Relaxed structures: P6/mmm TiB2(10-12) on P63/mmc AuSn(10-11)

3 cells of TiB2(10-12) on 2 of AuSn(10-11), with [4-2-2-3] along [2-1-1-3]; the film is strained by +4.2% and +0.3% in the plane and −0.3% along its normal. The learned potential PET-MAD placed the film on the substrate, for up to three pairs of terminations. DFT then relaxed up to 6 Å on each side of the interface, with the rest of the substrate held and the rest of the film rigid, and the same atoms of each slab alone.

The interface (16 Au, 48 B, 16 Sn and 24 Ti atoms), relaxed in r2SCAN+rVV10:
104
Lattice="2.1671 6.7296 0 -8.6686 0 0 0 0 35.84" pbc="T T F"
Sn -6.498 1.294 6.848
Sn -2.164 1.294 6.848
Au -4.325 3.176 7.156
Au 0.009 3.176 7.156
Sn -6.492 4.809 7.226
Sn -2.158 4.809 7.226
Au -4.334 0.571 8.573
Au 0.001 0.571 8.573
Sn -4.332 3.061 9.954
Sn 0.003 3.061 9.954
Au -6.5 4.897 10.137
Au -2.166 4.897 10.137
Sn -6.499 0.035 10.348
Sn -2.165 0.035 10.348
Au -6.501 2.542 11.722
Au -2.167 2.542 11.722
Sn -6.538 5.134 12.988
Sn -2.165 5.17 13.007
Sn -4.347 2.071 13.337
Au -6.493 0.252 13.404
Au -2.139 0.27 13.373
Sn 0.027 2.065 13.531
Au 0.018 4.516 14.75
Au -4.517 4.577 14.795
Au -3.864 2.112 15.972
Sn -1.708 0.439 16.187
Sn -6.42 0.265 16.337
Sn -2.19 4.347 16.39
Au 0.259 2.239 16.607
Sn -5.974 3.586 17.093
Au 0.292 4.842 17.718
Au -4.093 0.166 17.828
Ti -8.005 0.678 18.832
Ti -1.502 2.909 18.84
Ti -3.703 5.167 18.838
B -3.067 1.363 19.325
B -5.252 3.59 19.307
B 1.28 5.867 19.326
B -1.483 0.747 19.705
B -3.662 2.967 19.676
B -5.825 5.235 19.717
Ti -5.273 1.299 20.196
Ti -7.441 3.537 20.179
Ti -0.931 5.782 20.202
B -0.404 1.845 20.581
B -2.579 4.082 20.573
B -4.739 6.331 20.586
B -7.462 1.269 21.025
B -0.97 3.505 21.033
B -3.138 5.74 21.036
Ti -2.614 1.802 21.541
Ti -4.785 4.044 21.531
Ti 1.723 6.293 21.538
B -4.256 0.101 21.967
B -6.423 2.346 21.975
B 0.081 4.586 21.97
B -4.812 1.769 22.425
B -6.978 4.011 22.424
B -0.475 6.255 22.427
Ti -6.452 0.066 22.873
Ti 0.051 2.31 22.87
Ti -2.12 4.55 22.871
B -1.592 0.61 23.344
B -3.76 2.853 23.341
B -5.926 5.096 23.342
B -8.651 0.03 23.795
B -2.15 2.273 23.794
B -4.318 4.516 23.794
Ti -3.788 0.578 24.249
Ti -5.955 2.821 24.249
Ti 0.547 5.064 24.249
B -7.601 1.111 24.698
B -1.1 3.354 24.698
B -3.267 5.598 24.698
B -5.992 0.535 25.148
B 0.509 2.778 25.148
B -1.658 5.021 25.148
Ti -1.135 1.072 25.617
Ti -3.302 3.315 25.617
Ti -5.47 5.558 25.617
B -4.939 1.621 26.064
B -7.107 3.864 26.064
B -0.605 6.107 26.064
B -3.322 1.05 26.521
B -5.49 3.293 26.521
B 1.012 5.536 26.521
Ti -7.169 1.552 26.934
Ti -0.668 3.796 26.934
Ti -2.835 6.039 26.934
B -2.269 2.138 27.503
B -4.436 4.381 27.503
B 2.065 6.624 27.503
B -0.657 1.563 27.919
B -2.824 3.806 27.919
B -4.991 6.05 27.919
Ti -4.502 2.047 28.335
Ti -6.669 4.29 28.335
Ti -0.168 6.534 28.335
B -6.055 0.467 28.719
B 0.446 2.711 28.719
B -1.721 4.954 28.719
B -6.601 2.14 29.003
B -0.099 4.383 29.003
B -2.266 6.626 29.003

The strained slab of P6/mmm TiB2(10-12) alone (48 B and 24 Ti atoms), relaxed in r2SCAN+rVV10:
72
Lattice="2.1671 6.7296 0 -8.6686 0 0 0 0 24" pbc="T T F"
Ti -7.998 0.714 6.963
Ti -1.496 2.958 6.963
Ti -3.663 5.201 6.963
B -3.082 1.371 7.382
B -5.249 3.614 7.382
B 1.253 5.858 7.382
B -1.508 0.736 7.651
B -3.675 2.979 7.651
B -5.842 5.222 7.651
Ti -5.263 1.327 8.219
Ti -7.43 3.571 8.219
Ti -0.928 5.814 8.219
B -0.41 1.858 8.634
B -2.578 4.101 8.634
B -4.745 6.344 8.634
B -7.465 1.286 9.085
B -0.963 3.529 9.085
B -3.131 5.772 9.085
Ti -2.604 1.833 9.596
Ti -4.771 4.076 9.596
Ti 1.73 6.319 9.596
B -4.25 0.128 10.018
B -6.417 2.371 10.018
B 0.085 4.614 10.018
B -4.808 1.792 10.47
B -6.975 4.035 10.47
B -0.474 6.279 10.47
Ti -6.452 0.086 10.921
Ti 0.05 2.329 10.921
Ti -2.117 4.572 10.921
B -1.596 0.625 11.398
B -3.763 2.869 11.398
B -5.93 5.112 11.398
B 0.015 0.046 11.84
B -2.152 2.289 11.84
B -4.32 4.532 11.84
Ti -3.792 0.592 12.3
Ti -5.959 2.836 12.3
Ti 0.543 5.079 12.3
B -7.606 1.126 12.749
B -1.104 3.369 12.749
B -3.271 5.612 12.749
B -5.996 0.549 13.199
B 0.505 2.792 13.199
B -1.662 5.036 13.199
Ti -1.14 1.086 13.668
Ti -3.307 3.33 13.668
Ti -5.474 5.573 13.668
B -4.944 1.635 14.115
B -7.111 3.878 14.115
B -0.609 6.122 14.115
B -3.327 1.064 14.572
B -5.494 3.308 14.572
B 1.008 5.551 14.572
Ti -7.173 1.567 14.985
Ti -0.672 3.81 14.985
Ti -2.839 6.053 14.985
B -2.273 2.152 15.554
B -4.441 4.396 15.554
B 2.061 6.639 15.554
B -0.661 1.578 15.97
B -2.828 3.821 15.97
B -4.995 6.064 15.97
Ti -4.506 2.062 16.386
Ti -6.673 4.305 16.386
Ti -0.172 6.548 16.386
B -6.059 0.482 16.77
B 0.442 2.725 16.77
B -1.725 4.968 16.77
B -6.605 2.154 17.054
B -0.103 4.397 17.054
B -2.27 6.641 17.054

The interface (16 Au, 48 B, 16 Sn and 24 Ti atoms), relaxed in r2SCAN+rVV10:
104
Lattice="2.1671 6.7296 0 -8.6686 0 0 0 0 35.84" pbc="T T F"
Au -4.337 5.425 6.767
Au -0.002 5.425 6.767
Sn -6.502 1.193 7.56
Sn -2.167 1.193 7.56
Au -4.334 2.871 7.875
Au 0 2.871 7.875
Sn -6.503 4.655 8.21
Sn -2.168 4.655 8.21
Au -4.338 0.54 9.463
Au -0.004 0.54 9.463
Sn -4.333 3.048 10.791
Sn 0.001 3.048 10.791
Au -6.501 4.888 11.008
Au -2.167 4.888 11.008
Sn -6.502 0.018 11.241
Sn -2.168 0.018 11.241
Au -6.501 2.542 12.564
Au -2.167 2.542 12.564
Sn -6.395 5.108 13.811
Sn -2.214 5.113 13.793
Au -2.188 0.241 14.081
Au -6.454 0.196 14.182
Sn 0.021 1.93 14.319
Sn -4.353 2.138 14.514
Au 0.016 4.485 15.32
Au -4.209 4.638 15.933
Sn -2.304 0.464 16.866
Sn -6.623 0.533 17.074
Au -0.098 2.381 17.227
Au -4.472 2.17 17.399
Sn -6.767 4.427 17.373
Sn -1.812 4.763 17.43
Ti -4.371 4.788 18.923
Ti -0.091 0.246 18.961
Ti -2.199 2.474 19.009
B -3.845 0.896 19.399
B -6.005 3.149 19.408
B 0.485 5.389 19.421
B -2.256 0.281 19.754
B -4.403 2.551 19.771
B -6.574 4.785 19.81
Ti -6.007 0.869 20.243
Ti 0.492 3.106 20.232
Ti -1.677 5.356 20.275
B -1.152 1.389 20.694
B -3.316 3.651 20.678
B -5.478 5.893 20.681
B -8.203 0.831 21.108
B -1.7 3.075 21.123
B -3.867 5.323 21.106
Ti -3.359 1.378 21.615
Ti -5.516 3.617 21.61
Ti 0.98 5.857 21.62
B -7.159 1.914 22.046
B -0.656 4.153 22.055
B -2.827 6.403 22.054
B -5.551 1.337 22.503
B 0.954 3.578 22.503
B -1.215 5.825 22.511
Ti -0.689 1.875 22.958
Ti -2.854 4.121 22.955
Ti -5.023 6.363 22.955
B -2.332 0.176 23.428
B -4.501 2.418 23.425
B -6.666 4.661 23.425
B -2.891 1.84 23.868
B -5.056 4.084 23.867
B 1.446 6.325 23.868
Ti -4.528 0.143 24.329
Ti -6.695 2.386 24.329
Ti -0.193 4.63 24.329
B -8.342 0.676 24.778
B -1.84 2.92 24.778
B -4.007 5.163 24.778
B -6.732 0.1 25.228
B -0.231 2.343 25.228
B -2.398 4.587 25.228
Ti -1.876 0.637 25.698
Ti -4.043 2.88 25.698
Ti -6.21 5.124 25.698
B -5.68 1.186 26.144
B 0.822 3.429 26.144
B -1.345 5.673 26.144
B -4.063 0.615 26.601
B -6.23 2.858 26.601
B 0.272 5.102 26.601
Ti -7.91 1.118 27.015
Ti -1.408 3.361 27.015
Ti -3.575 5.604 27.015
B -3.01 1.703 27.583
B -5.177 3.946 27.583
B 1.325 6.19 27.583
B -1.397 1.128 27.999
B -3.564 3.372 27.999
B -5.732 5.615 27.999
Ti -5.242 1.613 28.416
Ti -7.409 3.856 28.416
Ti -0.908 6.099 28.416
B -6.795 0.033 28.799
B -0.294 2.276 28.799
B -2.461 4.519 28.799
B -7.341 1.705 29.083
B -0.839 3.948 29.083
B -3.006 6.191 29.083

The interface (16 Au, 48 B, 16 Sn and 24 Ti atoms), relaxed in r2SCAN+rVV10:
104
Lattice="2.1671 6.7296 0 -8.6686 0 0 0 0 35.84" pbc="T T F"
Sn -6.498 1.294 6.864
Sn -2.164 1.294 6.864
Au -4.325 3.176 7.172
Au 0.009 3.176 7.172
Sn -6.492 4.809 7.242
Sn -2.158 4.809 7.242
Au -4.334 0.571 8.589
Au 0.001 0.571 8.589
Sn -4.332 3.061 9.97
Sn 0.003 3.061 9.97
Au -6.5 4.897 10.153
Au -2.166 4.897 10.153
Sn -6.499 0.035 10.363
Sn -2.165 0.035 10.363
Au -6.501 2.542 11.738
Au -2.167 2.542 11.738
Sn -6.56 5.043 13.096
Sn -2.235 5.009 13.098
Au -6.538 0.086 13.162
Au -2.233 0.138 13.25
Sn -0.035 1.924 13.386
Sn -4.339 1.983 13.638
Au -4.375 4.41 14.906
Au -0.169 4.715 14.957
Sn -6.117 0.489 15.956
Au 0.455 2.25 15.975
Sn -2.347 0.009 16.835
Sn -6.568 4.338 16.797
Au -4.194 2.128 17.081
Sn -1.731 3.493 17.073
Au -3.983 4.981 17.611
Au -8.415 0.234 17.708
B -5.423 1.068 18.707
B -7.609 3.28 18.719
B -1.108 5.526 18.742
B -7.043 1.636 19.073
B -0.541 3.884 19.106
B -2.704 6.131 19.095
Ti -5.431 3.28 19.543
Ti -3.271 1.049 19.57
Ti 1.057 5.518 19.582
B -3.793 4.999 19.941
B -8.119 0.515 19.966
B -1.621 2.761 19.973
B -1.069 1.116 20.414
B -3.212 3.337 20.423
B -5.39 5.587 20.445
Ti -5.929 0.546 20.907
Ti 0.562 2.781 20.898
Ti -1.6 5.033 20.912
B -4.272 2.26 21.347
B -2.11 0.021 21.351
B -6.442 4.5 21.352
B -3.728 0.587 21.794
B -5.893 2.83 21.785
B 0.608 5.073 21.796
Ti -8.592 0.043 22.246
Ti -4.259 4.527 22.25
Ti -2.091 2.287 22.26
B -6.947 1.745 22.714
B -0.447 3.988 22.718
B -2.617 6.23 22.715
B -6.393 0.08 23.164
B 0.111 2.322 23.164
B -2.057 4.566 23.168
Ti -4.753 1.777 23.621
Ti -6.92 4.019 23.621
Ti -0.419 6.261 23.623
B -0.941 1.238 24.081
B -3.108 3.481 24.081
B -5.275 5.725 24.081
B -2.546 1.821 24.527
B -4.713 4.064 24.527
B 1.788 6.308 24.527
Ti -7.407 1.281 24.986
Ti -0.905 3.524 24.986
Ti -3.073 5.768 24.986
B -3.595 0.743 25.453
B -5.762 2.986 25.453
B 0.739 5.229 25.453
B -5.209 1.316 25.888
B -7.376 3.559 25.888
B -0.874 5.802 25.888
Ti -1.393 0.781 26.317
Ti -3.56 3.024 26.317
Ti -5.727 5.268 26.317
B -6.256 0.233 26.822
B 0.245 2.476 26.822
B -1.922 4.719 26.822
B -7.868 0.808 27.277
B -1.366 3.051 27.277
B -3.534 5.295 27.277
Ti -4.042 0.29 27.708
Ti -6.209 2.534 27.708
Ti 0.293 4.777 27.708
B -2.446 1.944 28.301
B -4.613 4.187 28.301
B 1.889 6.43 28.301
B -1.873 0.311 28.537
B -4.04 2.554 28.537
B -6.207 4.797 28.537
Ti -0.235 1.962 28.976
Ti -2.403 4.205 28.976
Ti -4.57 6.448 28.976

The strained slab of P6/mmm TiB2(10-12) alone (48 B and 24 Ti atoms), relaxed in r2SCAN+rVV10:
72
Lattice="2.1671 6.7296 0 -8.6686 0 0 0 0 24" pbc="T T F"
B -5.397 1.075 6.954
B -7.564 3.318 6.954
B -1.063 5.561 6.954
B -7.018 1.657 7.252
B -0.516 3.901 7.252
B -2.684 6.144 7.252
Ti -3.285 0.999 7.607
Ti -5.452 3.242 7.607
Ti 1.049 5.485 7.607
B -8.121 0.505 8.028
B -1.619 2.748 8.028
B -3.786 4.992 8.028
B -1.068 1.075 8.439
B -3.235 3.318 8.439
B -5.402 5.561 8.439
Ti -5.961 0.498 9.008
Ti 0.54 2.741 9.008
Ti -1.627 4.985 9.008
B -4.282 2.235 9.409
B -6.449 4.478 9.409
B 0.052 6.721 9.409
B -3.729 0.568 9.88
B -5.897 2.811 9.88
B 0.605 5.054 9.88
Ti -8.596 0.021 10.323
Ti -2.095 2.264 10.323
Ti -4.262 4.507 10.323
B -6.952 1.723 10.797
B -0.45 3.966 10.797
B -2.617 6.209 10.797
B -6.396 0.057 11.246
B 0.105 2.3 11.246
B -2.062 4.543 11.246
Ti -4.75 1.761 11.702
Ti -6.917 4.004 11.702
Ti -0.416 6.247 11.702
B -0.944 1.217 12.161
B -3.111 3.46 12.161
B -5.278 5.703 12.161
B -2.549 1.8 12.607
B -4.717 4.043 12.607
B 1.785 6.287 12.607
Ti -7.41 1.26 13.066
Ti -0.909 3.503 13.066
Ti -3.076 5.746 13.066
B -3.598 0.722 13.532
B -5.766 2.965 13.532
B 0.736 5.208 13.532
B -5.212 1.295 13.967
B -7.379 3.538 13.967
B -0.878 5.781 13.967
Ti -1.396 0.76 14.397
Ti -3.563 3.003 14.397
Ti -5.731 5.246 14.397
B -6.259 0.212 14.902
B 0.242 2.455 14.902
B -1.925 4.698 14.902
B -7.871 0.787 15.357
B -1.37 3.03 15.357
B -3.537 5.273 15.357
Ti -4.045 0.269 15.788
Ti -6.212 2.513 15.788
Ti 0.289 4.756 15.788
B -2.449 1.923 16.381
B -4.616 4.166 16.381
B 1.886 6.409 16.381
B -1.876 0.29 16.617
B -4.043 2.533 16.617
B -6.21 4.776 16.617
Ti -0.239 1.941 17.056
Ti -2.406 4.184 17.056
Ti -4.573 6.427 17.056
